Relaxed point defects in TeSe (P3121)

Each is one defect in a periodic cell, named by the atoms that it adds and removes. Nearby atoms may have rearranged, and its site needn't be the most stable one. Unless it was free, the lattice is the bulk crystal's, which may come from another functional.

One interstitial Te atom (Se27Te28, charge +3, atomic moments summing to 0.6 μB), relaxed in r2SCAN+rVV10:
55
Lattice="-13.1178 0 0 -6.5589 -11.3603 0 -6.5589 3.7868 10.9762" pbc="T T T"
Te -13.67 -8.618 0.008
Te -15.951 -4.912 0.045
Te -7.166 -4.776 0.016
Te -4.985 -0.972 0.022
Te -8.523 -1.142 0.081
Te -1.162 -1.352 0.213
Se -13.595 -6.725 1.817
Se -9.305 -6.711 1.841
Se -11.403 -2.976 1.754
Se -20.545 -10.673 1.873
Se -15.319 -10.545 1.854
Se -11.373 -10.453 1.862
Se -15.792 -3.118 2
Se -6.955 -3.044 1.966
Se -18.045 -6.461 2.055
Te -13.831 -3.797 3.638
Te -9.731 -3.78 3.623
Te -12.083 0.031 3.57
Te -16.291 -7.586 3.65
Te -7.616 -7.605 3.663
Te -11.937 -7.536 3.68
Te -3.141 -0.016 3.666
Te -5.44 -4.066 3.842
Te -7.235 -0.058 3.903
Se -22.367 -8.498 5.511
Se -17.994 -8.452 5.455
Se -13.7 -8.273 5.484
Se -7.297 -4.852 5.537
Se -15.526 -4.621 5.485
Se -11.416 -4.545 5.491
Se -4.95 -0.854 5.525
Se -13.613 -0.841 5.495
Se -9.181 -0.804 5.489
Te -18.12 -6.498 7.225
Te -13.924 -6.343 7.215
Te -11.514 -2.604 7.249
Te -20.453 -2.861 7.315
Te -15.891 -2.684 7.257
Te -13.676 1.061 7.314
Te -22.401 -6.655 7.375
Te -18.155 0.993 7.353
Te -9.351 1.011 7.353
Se -20.473 -7.438 8.929
Se -9.822 -3.566 9.026
Se -16.588 -7.515 9.094
Se -18.761 -3.761 9.071
Se -14.388 -3.646 9.136
Se -16.543 -0.028 9.132
Se -12.765 -7.926 9.189
Se -7.804 -0.088 9.187
Se -12.099 0.044 9.17
Te -11.742 -4.295 10.832
Te -24.088 -7.083 10.909
Te -15.965 -4.754 10.95
Te -18.106 -1.104 10.959

One interstitial Se atom (Se28Te27, charge -4), loosely relaxed in r2SCAN+rVV10:
55
Lattice="-13.1178 0 0 -6.5589 -11.3603 0 -6.5589 3.7868 10.9762" pbc="T T T"
Te -7.217 -4.739 0.038
Te -9.207 -1.486 0.043
Te -4.933 -1.064 0.089
Se -16.44 -8.985 0.193
Te -3.087 -4.919 0.159
Te -13.681 -1.188 0.202
Se -11.377 -10.434 1.742
Se -13.398 -6.733 1.816
Se -9.192 -6.681 1.837
Se -5.202 -6.472 1.837
Se -11.231 -3.095 1.785
Se -6.785 -2.997 1.992
Se -9.408 0.198 2.033
Se -13.362 0.662 2.005
Se -15.724 -3.125 2.055
Te -16.715 -8.08 3.059
Te -9.452 -3.795 3.629
Te -3.077 0.238 3.635
Te -7.385 -7.389 3.667
Te -13.781 -3.91 3.661
Te -7.397 -0.043 3.72
Te -11.809 -7.552 3.781
Te -18.191 -3.688 3.993
Te -12.01 -0.386 4.042
Se -18.023 -8.284 5.381
Se -4.891 -0.481 5.408
Se -15.16 -5.118 5.491
Se -11.179 -4.538 5.467
Se -22.281 -8.251 5.613
Se -13.476 -8.203 5.619
Se -20.143 -4.434 5.612
Se -9.061 -0.883 5.59
Se -14.122 -0.583 5.608
Te -16.352 -3.083 6.546
Te -11.555 -2.409 6.925
Te -5.194 1.331 7.29
Te -18.004 -6.523 7.355
Te -20.243 -2.564 7.432
Te -9.404 1.063 7.352
Te -13.853 1.312 7.38
Te -22.383 -6.502 7.543
Te -13.235 -6.21 7.997
Se -14.644 -3.289 8.858
Se -18.407 -3.61 8.962
Se -16.668 -0.057 8.976
Se -12.283 0.066 9.115
Se -16.51 -7.604 9.189
Se -10.335 -3.561 9.215
Se -20.794 -7.642 9.337
Se -7.977 0.031 9.275
Se -25.032 -7.942 9.456
Te -12.545 -4.559 10.372
Te -20.097 -4.663 10.889
Te -15.8 -4.67 10.868
Te -18.088 -1.172 10.854
